Relaxed surfaces of Rb2LuScO4 (Pmma)

Miller indices refer to the conventional cell with roughly a = 12.8 Å, b = 3.3 Å, c = 5.8 Å. A slab's termination, or an adsorbate's site, needn't be the most stable one. Unless it was free, the lattice is the bulk crystal's, which may come from another functional.

A (100) slab (4 Lu, 16 O, 8 Rb and 4 Sc atoms), relaxed in r2SCAN+rVV10:
32
Lattice="5.7429 0 0 0 6.6372 0 0 0 28.7281" pbc="T T F"
Rb 1.965 0.319 8.204
Rb 4.747 4.665 8.212
O 0.983 5.018 10.003
O 3.774 6.577 10.042
O 1.037 1.653 10.112
O 3.777 3.322 10.125
Lu 0.018 3.306 11.143
Lu 5.728 0.005 11.162
Sc 2.882 1.699 11.162
Sc 2.862 4.978 11.171
O 4.732 1.662 12.263
O 1.954 3.326 12.259
O 4.739 4.978 12.272
O 1.958 6.62 12.258
Rb 3.819 0.002 14.361
Rb 0.965 1.655 14.365
Rb 3.819 3.321 14.368
Rb 0.965 4.974 14.363
O 1.954 0.008 16.469
O 4.739 1.659 16.456
O 1.958 3.301 16.47
O 4.732 4.981 16.465
Sc 2.862 1.66 17.557
Lu 5.728 3.323 17.566
Sc 2.882 5.017 17.566
Lu 0.018 6.624 17.585
O 3.777 0.003 18.603
O 1.037 4.972 18.617
O 0.983 1.7 18.725
O 3.774 3.259 18.686
Rb 4.747 1.347 20.516
Rb 1.965 3.638 20.524

A (100) slab (8 Lu, 32 O, 16 Rb and 8 Sc atoms), relaxed in r2SCAN+rVV10 with the first 36 atoms held:
64
Lattice="5.7429 0 0 0 6.6372 0 0 0 41.5563" pbc="T T F"
Rb 3.818 0 14.364
Rb 0.969 1.659 14.364
Rb 3.818 3.319 14.364
Rb 0.969 4.978 14.364
O 1.965 0 16.475
O 4.728 1.659 16.459
O 1.965 3.319 16.475
O 4.728 4.978 16.459
Lu 0 0 17.571
Sc 2.871 1.659 17.571
Lu 0 3.319 17.571
Sc 2.871 4.978 17.571
O 3.778 0 18.667
O 1.014 1.659 18.683
O 3.778 3.319 18.667
O 1.014 4.978 18.683
Rb 1.925 0 20.778
Rb 4.774 1.659 20.778
Rb 1.925 3.319 20.778
Rb 4.774 4.978 20.778
O 3.778 0 22.889
O 1.014 1.659 22.873
O 3.778 3.319 22.889
O 1.014 4.978 22.873
Lu 0 0 23.985
Sc 2.871 1.659 23.985
Lu 0 3.319 23.985
Sc 2.871 4.978 23.985
O 1.965 0 25.081
O 4.728 1.659 25.098
O 1.965 3.319 25.081
O 4.728 4.978 25.098
Rb 3.818 0 27.192
Rb 0.969 1.659 27.192
Rb 3.818 3.319 27.192
Rb 0.969 4.978 27.192
Rb 1.965 0.319 8.204
Rb 4.747 4.665 8.212
O 0.983 5.018 10.003
O 3.775 6.577 10.042
O 1.037 1.653 10.112
O 3.777 3.321 10.125
Lu 0.018 3.305 11.143
Lu 5.728 0.004 11.162
Sc 2.882 1.698 11.162
Sc 2.862 4.978 11.171
O 4.732 1.662 12.263
O 1.954 3.326 12.259
O 4.739 4.977 12.272
O 1.958 6.619 12.258
O 1.954 0.007 29.297
O 4.739 1.659 29.284
O 1.958 3.301 29.298
O 4.732 4.98 29.293
Sc 2.862 1.659 30.386
Lu 5.728 3.323 30.394
Sc 2.882 5.017 30.394
Lu 0.018 6.624 30.414
O 3.777 0.003 31.431
O 1.037 4.972 31.445
O 3.775 3.258 31.514
O 0.983 1.699 31.553
Rb 4.747 1.346 33.344
Rb 1.965 3.638 33.352
